Relaxed structures: Pnma Co2Si(100) on F-43m AlP(110)

5 cells of Co2Si(100) on 6 of AlP(110), with [011] along [1-10]; the film is strained by +2.0% and −2.8% in the plane and +0.6% along its normal. The learned potential PET-MAD placed the film on the substrate, for up to three pairs of terminations. DFT then relaxed up to 6 Å on each side of the interface, with the rest of the substrate held and the rest of the film rigid, and the same atoms of each slab alone.

The strained slab of Pnma Co2Si(100) alone (100 Co and 50 Si atoms), relaxed in r2SCAN+rVV10:
150
Lattice="7.7267 0 0 0 16.3908 0 0 0 25.6" pbc="T T F"
Co 1.99 0.646 7.267
Co 0.447 3.919 7.266
Co 6.607 7.186 7.271
Co 5.083 10.491 7.266
Co 3.534 13.758 7.272
Co 5.731 0.59 7.509
Co 4.187 3.865 7.515
Co 2.655 7.126 7.508
Co 1.087 10.437 7.509
Co 7.285 13.681 7.514
Si 2.216 2.798 8.08
Si 0.681 6.077 8.065
Si 6.852 9.36 8.068
Si 5.307 12.636 8.083
Si 3.764 15.916 8.076
Si 2.884 9.313 8.226
Si 7.529 15.869 8.235
Si 5.99 2.765 8.256
Si 4.451 6.044 8.266
Si 1.357 12.601 8.288
Co 0.175 1.701 8.356
Co 6.364 4.984 8.363
Co 4.81 8.276 8.359
Co 3.267 11.534 8.355
Co 1.723 14.825 8.36
Co 3.992 1.674 8.827
Co 2.45 4.945 8.83
Co 0.892 8.223 8.809
Co 7.079 11.504 8.835
Co 5.537 14.784 8.82
Co 1.901 0.541 9.53
Co 0.355 3.811 9.53
Co 6.529 7.093 9.533
Co 4.991 10.377 9.53
Co 3.443 13.646 9.533
Co 6.13 0.766 9.821
Co 4.586 4.047 9.824
Co 3.035 7.333 9.82
Co 1.493 10.598 9.821
Co 7.671 13.889 9.824
Co 2.445 2.916 10.465
Co 0.897 6.193 10.455
Co 7.079 9.469 10.459
Co 5.535 12.752 10.467
Co 3.99 16.027 10.46
Si 0.407 1.807 10.664
Si 6.589 5.085 10.667
Si 5.04 8.367 10.665
Si 3.497 11.641 10.664
Si 1.953 14.923 10.665
Si 4.292 1.821 11.07
Si 2.743 5.102 11.073
Si 1.203 8.379 11.055
Si 7.38 11.654 11.076
Si 5.837 14.937 11.068
Co 6.299 2.904 11.264
Co 4.752 6.186 11.261
Co 3.208 9.464 11.268
Co 1.661 12.74 11.259
Co 0.118 16.02 11.267
Co 2.274 0.786 11.879
Co 0.727 4.065 11.879
Co 6.913 7.344 11.879
Co 5.363 10.619 11.879
Co 3.818 13.9 11.879
Co 5.728 0.52 12.255
Co 4.183 3.799 12.255
Co 2.635 7.078 12.253
Co 1.091 10.351 12.253
Co 7.274 13.633 12.255
Co 0.152 1.665 12.908
Co 6.333 4.943 12.908
Co 4.788 8.221 12.908
Co 3.243 11.499 12.908
Co 1.698 14.777 12.908
Si 2.185 2.769 13.04
Si 0.639 6.048 13.04
Si 6.821 9.326 13.04
Si 5.275 12.604 13.04
Si 3.73 15.882 13.04
Si 6.048 2.765 13.521
Si 4.502 6.044 13.521
Si 2.957 9.322 13.521
Si 1.412 12.6 13.521
Si 7.593 15.878 13.521
Co 4.012 1.671 13.672
Co 2.467 4.949 13.672
Co 0.921 8.227 13.672
Co 7.103 11.505 13.672
Co 5.557 14.784 13.672
Co 1.901 0.531 14.283
Co 0.356 3.809 14.283
Co 6.537 7.087 14.283
Co 4.992 10.365 14.283
Co 3.447 13.643 14.283
Co 6.103 0.76 14.663
Co 4.558 4.038 14.663
Co 3.013 7.316 14.663
Co 1.467 10.594 14.663
Co 7.649 13.872 14.663
Co 2.451 2.909 15.326
Co 0.906 6.188 15.326
Co 7.087 9.466 15.326
Co 5.542 12.744 15.326
Co 3.996 16.022 15.326
Si 0.416 1.806 15.372
Si 6.597 5.085 15.372
Si 5.052 8.363 15.372
Si 3.507 11.641 15.372
Si 1.961 14.919 15.372
Si 4.248 1.794 15.975
Co 6.308 2.903 15.982
Si 2.703 5.072 15.975
Co 4.763 6.181 15.982
Si 1.158 8.35 15.975
Co 3.218 9.459 15.982
Si 7.339 11.628 15.975
Co 1.672 12.737 15.982
Si 5.794 14.906 15.975
Co 0.127 16.015 15.982
Co 2.218 0.734 16.722
Co 0.673 4.012 16.722
Co 6.854 7.29 16.722
Co 5.309 10.568 16.722
Co 3.763 13.846 16.722
Co 5.817 0.569 17.087
Co 4.271 3.848 17.087
Co 2.726 7.126 17.087
Co 1.181 10.404 17.087
Co 7.362 13.682 17.087
Co 0.155 1.659 17.596
Co 6.336 4.938 17.596
Co 4.79 8.216 17.596
Co 3.245 11.494 17.596
Co 1.7 14.772 17.596
Si 2.221 2.776 17.735
Si 0.676 6.055 17.735
Si 6.857 9.333 17.735
Si 5.312 12.611 17.735
Si 3.767 15.889 17.735
Si 6.007 2.734 18.21
Si 4.462 6.012 18.21
Si 2.916 9.29 18.21
Si 1.371 12.568 18.21
Si 7.552 15.846 18.21
Co 4.038 1.671 18.339
Co 2.493 4.949 18.339
Co 0.948 8.227 18.339
Co 7.129 11.505 18.339
Co 5.584 14.783 18.339

The interface (60 Al, 100 Co, 60 P and 50 Si atoms), relaxed in r2SCAN+rVV10:
270
Lattice="7.7267 0 0 0 16.3908 0 0 0 44.8" pbc="T T F"
P 3.858 1.223 7.244
P 7.722 1.223 7.244
P 3.858 6.686 7.244
P 7.722 6.686 7.244
P 3.858 12.15 7.244
P 7.722 12.15 7.244
Al 1.927 2.326 7.852
Al 5.791 2.326 7.852
Al 1.927 7.79 7.852
Al 5.791 7.79 7.852
Al 1.927 13.253 7.852
Al 5.791 13.253 7.852
Al 3.863 0.003 9.266
Al 7.726 0.003 9.266
Al 3.863 5.466 9.266
Al 7.726 5.466 9.266
Al 3.863 10.93 9.266
Al 7.726 10.93 9.266
P 1.93 4.099 9.361
P 5.793 4.099 9.361
P 1.93 9.562 9.361
P 5.793 9.562 9.361
P 1.93 15.026 9.361
P 5.793 15.026 9.361
P 0 1.342 11.259
P 3.863 1.342 11.259
Al 1.933 2.717 11.298
Al 5.796 2.717 11.298
P 0 6.806 11.259
P 3.863 6.806 11.259
Al 1.933 8.181 11.298
Al 5.796 8.181 11.298
P 0 12.269 11.259
P 3.863 12.269 11.259
Al 1.933 13.644 11.298
Al 5.796 13.644 11.298
Al 0 0 13.206
Al 3.863 0 13.206
P 1.932 4.098 13.206
P 5.795 4.098 13.206
Al 0 5.464 13.206
Al 3.863 5.464 13.206
P 1.932 9.561 13.206
P 5.795 9.561 13.206
Al 0 10.927 13.206
Al 3.863 10.927 13.206
P 1.932 15.025 13.206
P 5.795 15.025 13.206
P 0 1.366 15.138
P 3.863 1.366 15.138
Al 1.932 2.732 15.138
Al 5.795 2.732 15.138
P 0 6.83 15.138
P 3.863 6.83 15.138
Al 1.932 8.195 15.138
Al 5.795 8.195 15.138
P 0 12.293 15.138
P 3.863 12.293 15.138
Al 1.932 13.659 15.138
Al 5.795 13.659 15.138
Al 0 0 17.069
Al 3.863 0 17.069
P 1.932 4.098 17.069
P 5.795 4.098 17.069
Al 0 5.464 17.069
Al 3.863 5.464 17.069
P 1.932 9.561 17.069
P 5.795 9.561 17.069
Al 0 10.927 17.069
Al 3.863 10.927 17.069
P 1.932 15.025 17.069
P 5.795 15.025 17.069
P 0 1.366 19.001
P 3.863 1.366 19.001
Al 1.932 2.732 19.001
Al 5.795 2.732 19.001
P 0 6.83 19.001
P 3.863 6.83 19.001
Al 1.932 8.195 19.001
Al 5.795 8.195 19.001
P 0 12.293 19.001
P 3.863 12.293 19.001
Al 1.932 13.659 19.001
Al 5.795 13.659 19.001
P 1.963 4.104 20.941
P 5.806 4.138 20.886
Al 0.03 5.436 20.889
Al 3.86 5.48 20.93
P 5.749 9.596 20.929
P 1.931 15.002 20.93
P 5.791 14.993 20.949
Al 0.011 16.336 20.858
Al 3.875 16.358 20.902
P 1.907 9.557 20.972
Al 3.806 10.958 20.972
Al 7.701 10.958 20.99
P 0.166 1.423 22.663
Al 5.938 2.691 22.719
P 3.994 1.394 22.756
P 0.007 6.829 22.753
Al 5.752 8.115 22.756
Al 2.103 2.738 22.863
P 3.816 6.733 22.932
Al 1.911 8.195 22.929
P 3.723 12.325 22.939
Al 1.814 13.734 22.927
Al 5.68 13.684 22.94
P 7.606 12.31 22.969
Al 0.104 0.037 24.491
P 6.086 3.878 24.726
P 5.853 15.229 24.727
Al 4.109 5.254 24.807
P 2.165 15.188 24.833
Al 4.018 0.357 24.87
Al 7.304 5.953 24.857
P 1.553 9.547 24.864
P 5.689 8.943 24.953
Al 7.339 10.967 24.956
Al 3.202 11.434 25.102
P 2.222 3.385 25.21
Co 1.643 0.571 26.192
Co 0.202 4.015 26.188
Co 3.078 13.808 26.211
Co 6.28 7.436 26.321
Co 5.028 10.469 26.268
Co 2.449 5.145 26.6
Co 0.858 8.445 26.748
Co 3.754 1.918 26.754
Si 5.834 2.966 26.884
Si 1.226 12.751 26.913
Co 5.39 14.935 26.852
Si 2.852 9.514 27.008
Si 4.359 6.331 27.067
Co 6.965 11.785 27.077
Si 5.017 12.752 27.072
Si 7.377 16.092 27.084
Si 0.515 6.221 27.207
Si 2.004 2.998 27.541
Si 6.8 9.554 27.531
Si 3.619 16.129 27.478
Co 3.129 11.676 27.618
Co 7.711 1.901 27.659
Co 6.227 5.189 27.676
Co 4.683 8.496 27.748
Co 1.568 14.996 27.668
Co 5.612 0.828 28.151
Co 4.117 4.058 28.172
Co 2.557 7.288 28.168
Co 1.056 10.587 28.238
Co 7.236 13.927 28.205
Co 2.112 0.987 28.613
Co 0.613 4.342 28.612
Co 6.878 7.537 28.624
Co 3.73 14.069 28.587
Co 5.244 10.867 28.666
Co 6.177 3.15 29.229
Co 1.576 12.967 29.213
Si 4.139 2.058 29.336
Si 2.634 5.329 29.34
Co 4.662 6.449 29.302
Co 3.113 9.72 29.303
Si 5.697 15.167 29.313
Co 0.004 16.272 29.307
Si 1.099 8.588 29.363
Si 7.27 11.893 29.403
Si 0.299 2.07 29.879
Si 6.494 5.331 29.89
Si 4.965 8.625 29.937
Si 3.421 11.9 29.872
Si 1.859 15.154 29.881
Co 2.328 3.156 29.996
Co 0.809 6.411 30.036
Co 6.996 9.7 30.008
Co 5.435 12.993 30.031
Co 3.876 16.255 29.983
Co 5.999 1.022 30.605
Co 4.467 4.291 30.612
Co 2.918 7.573 30.616
Co 1.386 10.863 30.628
Co 7.566 14.116 30.605
Co 1.77 0.767 31.035
Co 0.227 4.043 31.029
Co 6.422 7.316 31.041
Co 3.321 13.878 31.03
Co 4.872 10.61 31.052
Co 3.908 1.911 31.63
Co 2.373 5.183 31.641
Co 0.826 8.468 31.649
Co 5.462 15.031 31.622
Co 7.006 11.744 31.66
Si 5.94 3.009 31.788
Si 4.394 6.287 31.788
Si 2.849 9.565 31.788
Si 1.304 12.844 31.788
Si 7.485 16.122 31.788
Si 2.077 3.01 32.281
Si 0.531 6.288 32.281
Si 6.713 9.566 32.281
Si 5.167 12.844 32.281
Si 3.622 16.122 32.281
Co 0.044 1.903 32.414
Co 6.225 5.182 32.414
Co 4.68 8.46 32.414
Co 3.135 11.738 32.414
Co 1.589 15.016 32.414
Co 5.655 0.769 33.018
Co 4.11 4.047 33.018
Co 2.564 7.325 33.018
Co 1.019 10.603 33.018
Co 7.2 13.881 33.018
Co 2.131 0.999 33.423
Co 0.585 4.277 33.423
Co 6.766 7.555 33.423
Co 5.221 10.833 33.423
Co 3.676 14.111 33.423
Si 4.166 2.042 34.116
Co 6.201 3.148 34.077
Si 2.62 5.32 34.116
Co 4.655 6.426 34.077
Si 1.075 8.598 34.116
Co 3.11 9.704 34.077
Si 7.256 11.876 34.116
Co 1.565 12.982 34.077
Si 5.711 15.155 34.116
Co 0.019 16.26 34.077
Si 0.314 2.059 34.696
Si 6.496 5.337 34.696
Si 4.95 8.615 34.696
Si 3.405 11.893 34.696
Si 1.86 15.171 34.696
Co 2.349 3.151 34.757
Co 0.804 6.43 34.757
Co 6.985 9.708 34.757
Co 5.44 12.986 34.757
Co 3.894 16.264 34.757
Co 6.013 1.001 35.402
Co 4.468 4.279 35.402
Co 2.923 7.558 35.402
Co 1.377 10.836 35.402
Co 7.559 14.114 35.402
Co 1.84 0.808 35.867
Co 0.295 4.086 35.867
Co 6.476 7.365 35.867
Co 4.931 10.643 35.867
Co 3.385 13.921 35.867
Co 3.912 1.915 36.361
Co 2.367 5.193 36.361
Co 0.822 8.471 36.361
Co 7.003 11.749 36.361
Co 5.458 15.027 36.361
Si 5.919 2.988 36.687
Si 4.374 6.266 36.687
Si 2.828 9.544 36.687
Si 1.283 12.822 36.687
Si 7.464 16.1 36.687
Co 0.056 1.905 37.071
Si 2.054 3.003 37.056
Co 6.238 5.183 37.071
Si 0.508 6.281 37.056
Co 4.692 8.462 37.071
Si 6.69 9.559 37.056
Co 3.147 11.74 37.071
Si 5.144 12.838 37.056
Co 1.602 15.018 37.071
Si 3.599 16.116 37.056
Co 5.617 0.773 37.628
Co 4.072 4.051 37.628
Co 2.526 7.329 37.628
Co 0.981 10.607 37.628
Co 7.162 13.885 37.628

The strained slab of Pnma Co2Si(100) alone (100 Co and 50 Si atoms), relaxed in r2SCAN+rVV10:
150
Lattice="7.7267 0 0 0 16.3908 0 0 0 25.6" pbc="T T F"
Co 1.73 0.767 7.183
Co 0.185 4.045 7.183
Co 6.366 7.322 7.183
Co 4.82 10.601 7.183
Co 3.276 13.879 7.183
Co 3.888 1.911 7.741
Si 5.905 3.002 7.741
Co 2.343 5.189 7.741
Si 4.359 6.28 7.741
Co 0.797 8.467 7.741
Si 2.814 9.558 7.741
Co 6.979 11.745 7.741
Si 1.269 12.836 7.741
Co 5.433 15.023 7.741
Si 7.45 16.114 7.741
Si 2.051 3.006 8.146
Si 0.506 6.285 8.147
Si 6.686 9.563 8.146
Si 5.142 12.841 8.147
Si 3.596 16.119 8.146
Co 0.054 1.921 8.468
Co 6.235 5.199 8.468
Co 4.69 8.477 8.468
Co 3.145 11.756 8.468
Co 1.599 15.034 8.468
Co 5.71 0.824 8.938
Co 4.165 4.102 8.939
Co 2.619 7.38 8.938
Co 1.074 10.658 8.938
Co 7.256 13.936 8.939
Co 2.138 1.009 9.421
Co 0.592 4.287 9.422
Co 6.774 7.565 9.421
Co 5.228 10.843 9.421
Co 3.683 14.122 9.422
Co 6.206 3.163 10.047
Co 4.661 6.441 10.047
Co 3.115 9.719 10.047
Co 1.57 12.997 10.047
Co 0.025 16.275 10.046
Si 4.173 2.069 10.108
Si 2.628 5.347 10.108
Si 1.082 8.626 10.108
Si 7.264 11.904 10.108
Si 5.718 15.182 10.108
Si 0.303 2.059 10.702
Si 6.484 5.337 10.702
Si 4.939 8.615 10.702
Si 3.394 11.893 10.702
Si 1.849 15.172 10.702
Co 2.336 3.157 10.752
Co 0.79 6.436 10.752
Co 6.972 9.714 10.753
Co 5.426 12.992 10.752
Co 3.881 16.27 10.753
Co 6.003 1.018 11.375
Co 4.457 4.296 11.375
Co 2.912 7.575 11.375
Co 1.367 10.853 11.375
Co 7.548 14.131 11.375
Co 1.772 0.768 11.818
Co 0.227 4.046 11.818
Co 6.408 7.324 11.818
Co 4.863 10.603 11.818
Co 3.318 13.881 11.818
Co 3.904 1.917 12.4
Co 2.358 5.195 12.4
Co 0.813 8.473 12.4
Co 6.994 11.751 12.4
Co 5.449 15.029 12.4
Si 5.93 3.013 12.558
Si 4.385 6.291 12.558
Si 2.84 9.569 12.558
Si 1.294 12.847 12.558
Si 7.476 16.125 12.558
Si 2.067 3.014 13.051
Si 0.522 6.292 13.051
Si 6.703 9.57 13.051
Si 5.158 12.848 13.051
Si 3.612 16.126 13.051
Co 0.035 1.907 13.184
Co 6.216 5.185 13.184
Co 4.671 8.463 13.184
Co 3.125 11.742 13.184
Co 1.58 15.02 13.184
Co 5.645 0.772 13.788
Co 4.1 4.05 13.788
Co 2.555 7.329 13.788
Co 1.009 10.607 13.788
Co 7.191 13.885 13.788
Co 2.121 1.002 14.194
Co 0.576 4.28 14.194
Co 6.757 7.558 14.194
Co 5.212 10.837 14.194
Co 3.666 14.115 14.194
Co 6.191 3.151 14.847
Co 4.646 6.429 14.847
Co 3.1 9.707 14.847
Co 1.555 12.986 14.847
Co 0.01 16.264 14.847
Si 4.156 2.046 14.886
Si 2.611 5.324 14.886
Si 1.065 8.602 14.886
Si 7.247 11.88 14.886
Si 5.701 15.158 14.886
Si 0.305 2.062 15.466
Co 2.34 3.155 15.527
Si 6.486 5.34 15.466
Co 0.794 6.433 15.527
Si 4.941 8.618 15.466
Co 6.976 9.711 15.527
Si 3.396 11.897 15.466
Co 5.43 12.989 15.527
Si 1.85 15.175 15.466
Co 3.885 16.268 15.527
Co 6.004 1.005 16.172
Co 4.458 4.283 16.172
Co 2.913 7.561 16.172
Co 1.368 10.839 16.172
Co 7.549 14.117 16.172
Co 1.831 0.812 16.637
Co 0.285 4.09 16.637
Co 6.467 7.368 16.637
Co 4.921 10.646 16.637
Co 3.376 13.925 16.637
Co 3.903 1.919 17.131
Co 2.358 5.197 17.131
Co 0.812 8.475 17.131
Co 6.994 11.753 17.131
Co 5.448 15.031 17.131
Si 5.91 2.991 17.457
Si 4.364 6.269 17.457
Si 2.819 9.548 17.457
Si 1.274 12.826 17.457
Si 7.455 16.104 17.457
Co 0.047 1.909 17.841
Si 2.044 3.007 17.826
Co 6.228 5.187 17.841
Si 0.499 6.285 17.826
Co 4.683 8.465 17.841
Si 6.68 9.563 17.826
Co 3.138 11.743 17.841
Si 5.135 12.841 17.826
Co 1.592 15.022 17.841
Si 3.59 16.119 17.826
Co 5.608 0.776 18.398
Co 4.062 4.054 18.398
Co 2.517 7.333 18.398
Co 0.972 10.611 18.398
Co 7.153 13.889 18.398

The interface (60 Al, 100 Co, 60 P and 50 Si atoms), relaxed in r2SCAN+rVV10:
270
Lattice="7.7267 0 0 0 16.3908 0 0 0 44.8" pbc="T T F"
P 3.858 1.223 7.284
P 7.722 1.223 7.284
P 3.858 6.686 7.284
P 7.722 6.686 7.284
P 3.858 12.15 7.284
P 7.722 12.15 7.284
Al 1.927 2.326 7.892
Al 5.791 2.326 7.892
Al 1.927 7.79 7.892
Al 5.791 7.79 7.892
Al 1.927 13.253 7.892
Al 5.791 13.253 7.892
Al 3.863 0.003 9.306
Al 7.726 0.003 9.306
Al 3.863 5.466 9.306
Al 7.726 5.466 9.306
Al 3.863 10.93 9.306
Al 7.726 10.93 9.306
P 1.93 4.099 9.401
P 5.793 4.099 9.401
P 1.93 9.562 9.401
P 5.793 9.562 9.401
P 1.93 15.026 9.401
P 5.793 15.026 9.401
P 0 1.342 11.299
P 3.863 1.342 11.299
Al 1.933 2.717 11.338
Al 5.796 2.717 11.338
P 0 6.806 11.299
P 3.863 6.806 11.299
Al 1.933 8.181 11.338
Al 5.796 8.181 11.338
P 0 12.269 11.299
P 3.863 12.269 11.299
Al 1.933 13.644 11.338
Al 5.796 13.644 11.338
Al 0 0 13.246
Al 3.863 0 13.246
P 1.932 4.098 13.246
P 5.795 4.098 13.246
Al 0 5.464 13.246
Al 3.863 5.464 13.246
P 1.932 9.561 13.246
P 5.795 9.561 13.246
Al 0 10.927 13.246
Al 3.863 10.927 13.246
P 1.932 15.025 13.246
P 5.795 15.025 13.246
P 0 1.366 15.178
P 3.863 1.366 15.178
Al 1.932 2.732 15.178
Al 5.795 2.732 15.178
P 0 6.83 15.178
P 3.863 6.83 15.178
Al 1.932 8.195 15.178
Al 5.795 8.195 15.178
P 0 12.293 15.178
P 3.863 12.293 15.178
Al 1.932 13.659 15.178
Al 5.795 13.659 15.178
Al 0 0 17.109
Al 3.863 0 17.109
P 1.932 4.098 17.109
P 5.795 4.098 17.109
Al 0 5.464 17.109
Al 3.863 5.464 17.109
P 1.932 9.561 17.109
P 5.795 9.561 17.109
Al 0 10.927 17.109
Al 3.863 10.927 17.109
P 1.932 15.025 17.109
P 5.795 15.025 17.109
P 0 1.366 19.041
P 3.863 1.366 19.041
Al 1.932 2.732 19.041
Al 5.795 2.732 19.041
P 0 6.83 19.041
P 3.863 6.83 19.041
Al 1.932 8.195 19.041
Al 5.795 8.195 19.041
P 0 12.293 19.041
P 3.863 12.293 19.041
Al 1.932 13.659 19.041
Al 5.795 13.659 19.041
P 5.755 4.152 20.941
Al 3.817 5.467 20.94
P 1.957 15.041 20.932
Al 0.003 16.351 20.92
Al 3.883 0.008 21.039
P 1.934 4.051 21.012
Al 0.016 5.446 20.969
P 1.927 9.557 21.001
P 5.789 9.573 20.952
Al 0.002 10.939 20.98
Al 3.859 10.95 20.983
P 5.803 15.013 21.005
P 7.592 1.431 22.715
Al 5.62 2.682 22.757
Al 5.799 8.155 22.826
Al 1.894 2.59 22.907
P 3.839 6.826 22.879
P 7.715 6.8 22.921
P 0.058 12.337 22.881
P 3.899 12.386 22.864
Al 1.951 13.72 22.88
Al 1.911 8.208 22.951
Al 5.845 13.683 22.981
P 3.826 1.22 23.108
P 1.597 15.346 24.535
Al 7.56 5.2 24.65
P 6.092 9.695 24.587
Al 3.818 5.342 24.696
Al 7.434 0.332 24.772
P 1.855 4.044 24.795
Al 4.149 11.05 24.777
P 5.943 3.527 24.938
P 2.35 9.545 24.899
Al 0.222 11.102 24.885
P 5.864 14.789 25.145
Al 4.589 0.612 25.503
Co 2.076 11.417 26.325
Co 0.299 14.727 26.31
Co 6.647 1.844 26.384
Co 5.303 5.09 26.397
Co 3.483 8.224 26.384
Si 1.017 2.69 26.527
Si 2.43 15.81 26.525
Si 4.024 12.686 26.629
Si 5.51 9.178 26.68
Si 7.215 6.323 26.771
Co 1.287 4.977 26.925
Si 0.275 12.609 27.002
Co 4.451 14.895 26.958
Si 4.87 2.91 27.107
Si 3.412 6.102 27.143
Co 2.916 1.639 27.197
Si 1.802 9.346 27.223
Co 5.897 11.495 27.169
Si 6.521 16.022 27.235
Co 7.487 8.385 27.469
Co 0.768 0.632 27.688
Co 2.249 13.709 27.677
Co 6.982 3.917 27.792
Co 5.359 7.187 27.82
Co 3.845 10.406 27.804
Co 4.976 0.858 28.143
Co 3.383 4.088 28.145
Co 6.492 13.883 28.127
Co 1.806 7.289 28.154
Co 0.286 10.673 28.163
Co 1.299 2.921 28.787
Co 4.347 12.794 28.822
Co 2.836 16.035 28.779
Si 6.983 1.877 28.911
Si 5.408 5.119 28.897
Co 7.437 6.234 28.943
Si 3.82 8.396 28.93
Co 5.882 9.525 28.899
Si 2.3 11.69 28.868
Si 0.787 14.986 28.882
Si 1.575 5.115 29.32
Si 4.687 14.98 29.331
Si 6.195 11.715 29.424
Si 3.114 1.834 29.458
Co 0.505 12.82 29.539
Co 5.133 2.957 29.555
Co 3.591 6.215 29.562
Si 7.711 8.415 29.625
Co 2.027 9.518 29.565
Co 6.703 16.081 29.559
Co 1.098 0.81 30.17
Co 7.286 4.08 30.184
Co 5.691 7.362 30.236
Co 4.156 10.678 30.209
Co 2.638 13.929 30.164
Co 4.573 0.544 30.567
Co 3.007 3.85 30.573
Co 1.492 7.083 30.589
Co 7.663 10.447 30.595
Co 6.102 13.69 30.572
Co 6.706 1.722 31.192
Co 5.16 4.987 31.193
Co 3.607 8.273 31.212
Co 2.069 11.562 31.191
Co 0.531 14.838 31.191
Si 5.633 9.374 31.347
Si 2.554 15.915 31.338
Si 1.006 2.802 31.352
Si 7.175 6.071 31.376
Si 4.092 12.653 31.355
Si 4.868 2.815 31.833
Si 3.322 6.093 31.833
Si 1.777 9.371 31.833
Si 0.232 12.649 31.833
Si 6.413 15.928 31.833
Co 2.835 1.709 31.966
Co 1.29 4.987 31.966
Co 7.471 8.265 31.966
Co 5.926 11.543 31.966
Co 4.381 14.821 31.966
Co 0.701 0.573 32.609
Co 6.882 3.851 32.609
Co 5.337 7.129 32.609
Co 3.791 10.407 32.609
Co 2.246 13.685 32.609
Co 4.956 0.825 32.97
Co 3.41 4.103 32.97
Co 1.865 7.381 32.97
Co 0.32 10.659 32.97
Co 6.501 13.937 32.97
Co 1.254 2.945 33.611
Co 7.435 6.223 33.611
Co 5.89 9.502 33.611
Co 4.344 12.78 33.611
Co 2.799 16.058 33.611
Si 6.963 1.856 33.775
Si 5.418 5.134 33.775
Si 3.872 8.412 33.775
Si 2.327 11.69 33.775
Si 0.782 14.968 33.775
Si 3.1 1.855 34.192
Si 1.555 5.133 34.192
Si 0.009 8.412 34.192
Si 6.191 11.69 34.192
Si 4.645 14.968 34.192
Co 5.133 2.959 34.413
Co 3.587 6.237 34.413
Co 2.042 9.515 34.413
Co 0.497 12.793 34.413
Co 6.678 16.072 34.413
Co 1.096 0.818 35.03
Co 7.277 4.096 35.03
Co 5.732 7.375 35.03
Co 4.186 10.653 35.03
Co 2.641 13.931 35.03
Co 4.575 0.579 35.319
Co 3.029 3.857 35.319
Co 1.484 7.136 35.319
Co 7.665 10.414 35.319
Co 6.12 13.692 35.319
Co 6.677 1.711 36.037
Co 5.131 4.989 36.037
Co 3.586 8.268 36.037
Co 2.041 11.546 36.037
Co 0.495 14.824 36.037
Co 2.87 1.758 36.528
Si 0.947 2.804 36.526
Co 1.325 5.036 36.528
Si 7.128 6.082 36.526
Co 7.506 8.314 36.528
Si 5.583 9.36 36.526
Co 5.961 11.592 36.528
Si 4.038 12.639 36.526
Co 4.416 14.87 36.528
Si 2.493 15.917 36.526
Si 4.917 2.848 36.782
Si 3.372 6.126 36.782
Si 1.827 9.404 36.782
Si 0.281 12.682 36.782
Si 6.463 15.961 36.782
Co 0.722 0.637 37.328
Co 6.903 3.915 37.328
Co 5.358 7.193 37.328
Co 3.812 10.471 37.328
Co 2.267 13.749 37.328
Co 4.657 0.671 37.569
Co 3.112 3.949 37.569
Co 1.566 7.227 37.569
Co 0.021 10.505 37.569
Co 6.202 13.784 37.569
